Relaxed crystal structures

Sr2NiGa5Si (P63/mmc), relaxed in r2SCAN:
{"group": "P6_3/mmc", "cell": {"a": 4.074, "c": 26.824}, "sites": [["Sr", "4f", "1/3", "2/3", 0.1166], ["Ni", "2b", 0, 0, 0.25], ["Ga", "2a", 0, 0, 0], ["Ga", "4f", "1/3", "2/3", 0.5369], ["Ga", "4f", "1/3", "2/3", 0.6985], ["Si", "2c", "1/3", "2/3", 0.25]]}

Sr2NiGa5Si (Cmcm), relaxed in r2SCAN:
{"group": "Cmcm", "cell": {"a": 4.414, "b": 39.125, "c": 4.196}, "sites": [["Sr", "4c", 0, 0.0454, 0.25], ["Sr", "4c", 0, 0.3216, 0.25], ["Si", "4c", 0, 0.4818, 0.25], ["Ni", "4c", 0, 0.4231, 0.25], ["Ga", "4c", 0, 0.6082, 0.25], ["Ga", "4c", 0, 0.8919, 0.25], ["Ga", "4c", 0, 0.1477, 0.25], ["Ga", "4c", 0, 0.2124, 0.25], ["Ga", "4c", 0, 0.7489, 0.25]]}

Sr2NiGa5Si (Cmcm), relaxed in r2SCAN:
{"group": "Cmcm", "cell": {"a": 4.329, "b": 39.003, "c": 4.294}, "sites": [["Sr", "4c", 0, 0.0527, 0.25], ["Sr", "4c", 0, 0.316, 0.25], ["Ga", "4c", 0, 0.4847, 0.25], ["Ga", "4c", 0, 0.4192, 0.25], ["Ga", "4c", 0, 0.6212, 0.25], ["Ga", "4c", 0, 0.8786, 0.25], ["Ni", "4c", 0, 0.1523, 0.25], ["Si", "4c", 0, 0.2108, 0.25], ["Ga", "4c", 0, 0.7499, 0.25]]}

Sr2NiGa5Si (Cmcm), relaxed in r2SCAN:
{"group": "Cmcm", "cell": {"a": 4.241, "b": 38.442, "c": 4.477}, "sites": [["Sr", "4c", 0, 0.0499, 0.25], ["Sr", "4c", 0, 0.647, 0.25], ["Ga", "4c", 0, 0.4839, 0.25], ["Si", "4c", 0, 0.4199, 0.25], ["Ga", "4c", 0, 0.8877, 0.25], ["Ga", "4c", 0, 0.8224, 0.25], ["Ga", "4c", 0, 0.2148, 0.25], ["Ga", "4c", 0, 0.2844, 0.25], ["Ni", "4c", 0, 0.7483, 0.25]]}

Sr2NiGa5Si (Amm2), relaxed in r2SCAN:
{"group": "Amm2", "cell": {"a": 4.309, "b": 4.329, "c": 38.674}, "sites": [["Ga", "2b", 0.5, 0, 0.5153], ["Sr", "2a", 0, 0, 0.0443], ["Ni", "2b", 0.5, 0, 0.5787], ["Si", "2a", 0, 0, 0.6053], ["Si", "2b", 0.5, 0, 0.105], ["Ni", "2a", 0, 0, 0.1307], ["Sr", "2b", 0.5, 0, 0.6672], ["Ga", "2a", 0, 0, 0.1934], ["Ga", "2a", 0, 0, 0.735], ["Ga", "2b", 0.5, 0, 0.235], ["Ga", "2b", 0.5, 0, 0.7728], ["Sr", "2a", 0, 0, 0.3058], ["Ga", "2b", 0.5, 0, 0.8386], ["Ga", "2a", 0, 0, 0.8761], ["Ga", "2b", 0.5, 0, 0.376], ["Ga", "2a", 0, 0, 0.4148], ["Sr", "2b", 0.5, 0, 0.945], ["Ga", "2a", 0, 0, 0.4808]]}

Sr2NiGa5Si (Pmma), relaxed in r2SCAN:
{"group": "Pmma", "cell": {"a": 4.346, "b": 4.552, "c": 75.964}, "sites": [["Sr", "2f", 0.25, 0.5, 0.9752], ["Sr", "2f", 0.25, 0.5, 0.0744], ["Sr", "2f", 0.25, 0.5, 0.876], ["Sr", "2f", 0.25, 0.5, 0.1735], ["Sr", "2f", 0.25, 0.5, 0.7771], ["Sr", "2f", 0.25, 0.5, 0.2733], ["Sr", "2e", 0.25, 0, 0.6572], ["Sr", "2f", 0.25, 0.5, 0.4142], ["Ga", "2e", 0.25, 0, 0.0082], ["Ga", "2e", 0.25, 0, 0.0413], ["Ga", "2e", 0.25, 0, 0.9422], ["Ga", "2e", 0.25, 0, 0.9091], ["Ga", "2e", 0.25, 0, 0.1074], ["Ga", "2e", 0.25, 0, 0.1405], ["Ga", "2e", 0.25, 0, 0.843], ["Ga", "2e", 0.25, 0, 0.81], ["Ga", "2e", 0.25, 0, 0.2065], ["Ga", "2e", 0.25, 0, 0.2396], ["Ga", "2e", 0.25, 0, 0.7445], ["Ga", "2e", 0.25, 0, 0.7113], ["Ga", "2e", 0.25, 0, 0.3081], ["Ga", "2f", 0.25, 0.5, 0.6925], ["Ga", "2f", 0.25, 0.5, 0.3264], ["Ga", "2f", 0.25, 0.5, 0.3596], ["Ga", "2e", 0.25, 0, 0.3777], ["Ga", "2f", 0.25, 0.5, 0.6214], ["Ga", "2e", 0.25, 0, 0.6038], ["Ga", "2e", 0.25, 0, 0.5712], ["Si", "2e", 0.25, 0, 0.4479], ["Si", "2f", 0.25, 0.5, 0.5523], ["Ni", "2e", 0.25, 0, 0.5393], ["Ni", "2f", 0.25, 0.5, 0.4596], ["Ni", "2e", 0.25, 0, 0.4791], ["Ni", "2f", 0.25, 0.5, 0.5209], ["Si", "2e", 0.25, 0, 0.5095], ["Si", "2f", 0.25, 0.5, 0.4902]]}

Sr2NiGa5Si (Cmcm), relaxed in r2SCAN:
{"group": "Cmcm", "cell": {"a": 4.344, "b": 115.599, "c": 4.306}, "sites": [["Sr", "4c", 0, 0.0169, 0.25], ["Sr", "4c", 0, 0.437, 0.25], ["Sr", "4c", 0, 0.5968, 0.25], ["Sr", "4c", 0, 0.8567, 0.25], ["Sr", "4c", 0, 0.6898, 0.25], ["Sr", "4c", 0, 0.7695, 0.25], ["Ga", "4c", 0, 0.4949, 0.25], ["Ga", "4c", 0, 0.4729, 0.25], ["Ga", "4c", 0, 0.54, 0.25], ["Ga", "4c", 0, 0.9601, 0.25], ["Ga", "4c", 0, 0.0528, 0.25], ["Ga", "4c", 0, 0.0748, 0.25], ["Ga", "4c", 0, 0.915, 0.25], ["Ga", "4c", 0, 0.8931, 0.25], ["Ga", "4c", 0, 0.1198, 0.25], ["Ga", "4c", 0, 0.3803, 0.25], ["Ga", "4c", 0, 0.6323, 0.25], ["Ga", "4c", 0, 0.6543, 0.25], ["Ga", "4c", 0, 0.1669, 0.25], ["Ga", "4c", 0, 0.333, 0.25], ["Ga", "4c", 0, 0.8192, 0.25], ["Ni", "4c", 0, 0.7981, 0.25], ["Si", "4c", 0, 0.2104, 0.25], ["Si", "4c", 0, 0.2896, 0.25], ["Ni", "4c", 0, 0.7199, 0.25], ["Si", "4c", 0, 0.741, 0.25], ["Ni", "4c", 0, 0.25, 0.25]]}

Sr2NiGa5Si (Pmmm), relaxed in r2SCAN:
{"group": "Pmmm", "cell": {"a": 4.302, "b": 4.321, "c": 38.749}, "sites": [["Sr", "1f", 0.5, 0.5, 0], ["Sr", "2r", 0, 0.5, 0.1001], ["Sr", "2s", 0.5, 0, 0.2375], ["Sr", "2r", 0, 0.5, 0.3615], ["Sr", "1d", 0.5, 0, 0.5], ["Ga", "2q", 0, 0, 0.0331], ["Ga", "2s", 0.5, 0, 0.0648], ["Ga", "2s", 0.5, 0, 0.1307], ["Ga", "2q", 0, 0, 0.1695], ["Ga", "2t", 0.5, 0.5, 0.1697], ["Ga", "2r", 0, 0.5, 0.211], ["Ni", "2r", 0, 0.5, 0.2739], ["Si", "2q", 0, 0, 0.2996], ["Si", "2t", 0.5, 0.5, 0.2995], ["Ni", "2s", 0.5, 0, 0.3251], ["Ga", "2s", 0.5, 0, 0.3877], ["Ga", "2q", 0, 0, 0.4292], ["Ga", "2t", 0.5, 0.5, 0.4292], ["Ga", "2r", 0, 0.5, 0.4671]]}

Sr2NiGa5Si (Amm2), relaxed in r2SCAN:
{"group": "Amm2", "cell": {"a": 4.308, "b": 4.391, "c": 38.232}, "sites": [["Si", "2b", 0.5, 0, 0.515], ["Sr", "2a", 0, 0, 0.048], ["Ga", "2b", 0.5, 0, 0.5796], ["Ga", "2a", 0, 0, 0.6176], ["Ga", "2b", 0.5, 0, 0.1177], ["Ga", "2a", 0, 0, 0.1591], ["Sr", "2b", 0.5, 0, 0.6851], ["Ni", "2a", 0, 0, 0.2222], ["Ga", "2a", 0, 0, 0.7484], ["Si", "2b", 0.5, 0, 0.2483], ["Ni", "2b", 0.5, 0, 0.7749], ["Sr", "2a", 0, 0, 0.312], ["Ga", "2b", 0.5, 0, 0.8379], ["Ga", "2a", 0, 0, 0.8793], ["Ga", "2b", 0.5, 0, 0.3796], ["Ga", "2a", 0, 0, 0.4176], ["Sr", "2b", 0.5, 0, 0.9497], ["Ga", "2a", 0, 0, 0.4836]]}

Sr2NiGa5Si (Pma2), relaxed in r2SCAN:
{"group": "Pma2", "cell": {"a": 4.323, "b": 75.93, "c": 4.585}, "sites": [["Sr", "2c", 0.25, 0.0248, 0.0001], ["Sr", "2c", 0.25, 0.1239, 0], ["Sr", "2c", 0.25, 0.2228, 0], ["Sr", "2c", 0.25, 0.3428, 0.5005], ["Sr", "2c", 0.25, 0.5855, 0.0152], ["Sr", "2c", 0.25, 0.7269, 0.9999], ["Sr", "2c", 0.25, 0.8266, 0.0001], ["Sr", "2c", 0.25, 0.9256, 0.0001], ["Ni", "2c", 0.25, 0.46, 0.4062], ["Ni", "2c", 0.25, 0.4792, 0.9419], ["Ni", "2c", 0.25, 0.5208, 0.4964], ["Ni", "2c", 0.25, 0.5405, 0.0272], ["Ga", "2c", 0.25, 0.0579, 0.5], ["Ga", "2c", 0.25, 0.0908, 0.5], ["Ga", "2c", 0.25, 0.157, 0.5], ["Ga", "2c", 0.25, 0.1899, 0.5], ["Ga", "2c", 0.25, 0.2554, 0.5001], ["Ga", "2c", 0.25, 0.2887, 0.4999], ["Ga", "2c", 0.25, 0.3074, 0.0002], ["Ga", "2c", 0.25, 0.3787, 0.9981], ["Ga", "2c", 0.25, 0.396, 0.4973], ["Ga", "2c", 0.25, 0.4285, 0.511], ["Ga", "2c", 0.25, 0.6225, 0.5031], ["Ga", "2c", 0.25, 0.6404, 0.0018], ["Ga", "2c", 0.25, 0.6736, 0.9994], ["Ga", "2c", 0.25, 0.6918, 0.4994], ["Ga", "2c", 0.25, 0.7605, 0.5002], ["Ga", "2c", 0.25, 0.7936, 0.4999], ["Ga", "2c", 0.25, 0.8596, 0.5001], ["Ga", "2c", 0.25, 0.8926, 0.5001], ["Ga", "2c", 0.25, 0.9587, 0.5001], ["Ga", "2c", 0.25, 0.9917, 0.5001], ["Si", "2c", 0.25, 0.4481, 0.938], ["Si", "2c", 0.25, 0.4902, 0.4568], ["Si", "2c", 0.25, 0.51, 0.9843], ["Si", "2c", 0.25, 0.5517, 0.5435]]}

Sr2NiGa5Si (Ama2), relaxed in r2SCAN:
{"group": "Ama2", "cell": {"a": 4.307, "b": 153.99, "c": 4.497}, "sites": [["Si", "4b", 0.25, 0.9949, 1.0909], ["Si", "4b", 0.25, 0.0053, 0.6551], ["Ni", "4b", 0.25, 0.0102, 0.1571], ["Ni", "4b", 0.25, 0.9897, 0.5804], ["Ni", "4b", 0.25, 0.0202, 0.6409], ["Si", "4b", 0.25, 0.0253, 0.1251], ["Si", "4b", 0.25, 0.9745, 0.48], ["Ni", "4b", 0.25, 0.9693, 0.9824], ["Sr", "4b", 0.25, 0.0411, 0.5439], ["Sr", "4b", 0.25, 0.9252, -0.0014], ["Sr", "4b", 0.25, 0.1094, 0.4903], ["Sr", "4b", 0.25, 0.8657, 0.4908], ["Sr", "4b", 0.25, 0.1587, 0.4911], ["Sr", "4b", 0.25, 0.8167, 0.491], ["Sr", "4b", 0.25, 0.2078, 0.4912], ["Sr", "4b", 0.25, 0.7673, 0.4911], ["Ga", "4b", 0.25, 0.9533, 0.03], ["Ga", "4b", 0.25, 0.0573, 0.0026], ["Ga", "4b", 0.25, 0.9428, 0.5239], ["Ga", "4b", 0.25, 0.0665, 0.4909], ["Ga", "4b", 0.25, 0.0829, 0.5009], ["Ga", "4b", 0.25, 0.092, -0.002], ["Ga", "4b", 0.25, 0.9077, 0.4901], ["Ga", "4b", 0.25, 0.8983, -0.0117], ["Ga", "4b", 0.25, 0.8819, -0.0087], ["Ga", "4b", 0.25, 0.126, -0.0091], ["Ga", "4b", 0.25, 0.1424, -0.0088], ["Ga", "4b", 0.25, 0.8494, -0.0092], ["Ga", "4b", 0.25, 0.8331, -0.009], ["Ga", "4b", 0.25, 0.1752, -0.0088], ["Ga", "4b", 0.25, 0.1915, -0.0087], ["Ga", "4b", 0.25, 0.8003, -0.0089], ["Ga", "4b", 0.25, 0.784, -0.009], ["Ga", "4b", 0.25, 0.2239, -0.0088], ["Ga", "4b", 0.25, 0.2404, -0.0088], ["Ga", "4b", 0.25, 0.7499, -0.0088]]}

Sr2NiGa5Si (Cmcm), relaxed in PBEsol:
{"group": "Cmcm", "cell": {"a": 4.262, "b": 38.715, "c": 4.259}, "sites": [["Sr", "4c", 0, 0.0507, 0.25], ["Sr", "4c", 0, 0.3115, 0.25], ["Ga", "4c", 0, 0.4846, 0.25], ["Ga", "4c", 0, 0.419, 0.25], ["Ga", "4c", 0, 0.6204, 0.25], ["Ga", "4c", 0, 0.8797, 0.25], ["Ga", "4c", 0, 0.1622, 0.25], ["Ni", "4c", 0, 0.2241, 0.25], ["Si", "4c", 0, 0.7502, 0.25]]}

Sr2NiGa5Si (Pmmn), relaxed in r2SCAN:
{"group": "Pmmn", "origin": 2, "cell": {"a": 4.302, "b": 4.314, "c": 38.764}, "sites": [["Sr", "2a", 0.25, 0.25, 0.0686], ["Sr", "2a", 0.25, 0.25, 0.3298], ["Sr", "2a", 0.25, 0.25, 0.8075], ["Sr", "2b", 0.25, 0.75, 0.5689], ["Ni", "2a", 0.25, 0.25, 0.1561], ["Ni", "2a", 0.25, 0.25, 0.8953], ["Ga", "2a", 0.25, 0.25, 0.2191], ["Ga", "2a", 0.25, 0.25, 0.5002], ["Ga", "2a", 0.25, 0.25, 0.6347], ["Ga", "2a", 0.25, 0.25, 0.7007], ["Ga", "2a", 0.25, 0.25, 0.9582], ["Ga", "2b", 0.25, 0.75, -0.0003], ["Ga", "2b", 0.25, 0.75, 0.2606], ["Ga", "2b", 0.25, 0.75, 0.3958], ["Ga", "2b", 0.25, 0.75, 0.4615], ["Ga", "2b", 0.25, 0.75, 0.7397], ["Si", "2b", 0.25, 0.75, 0.1302], ["Si", "2b", 0.25, 0.75, 0.8697]]}
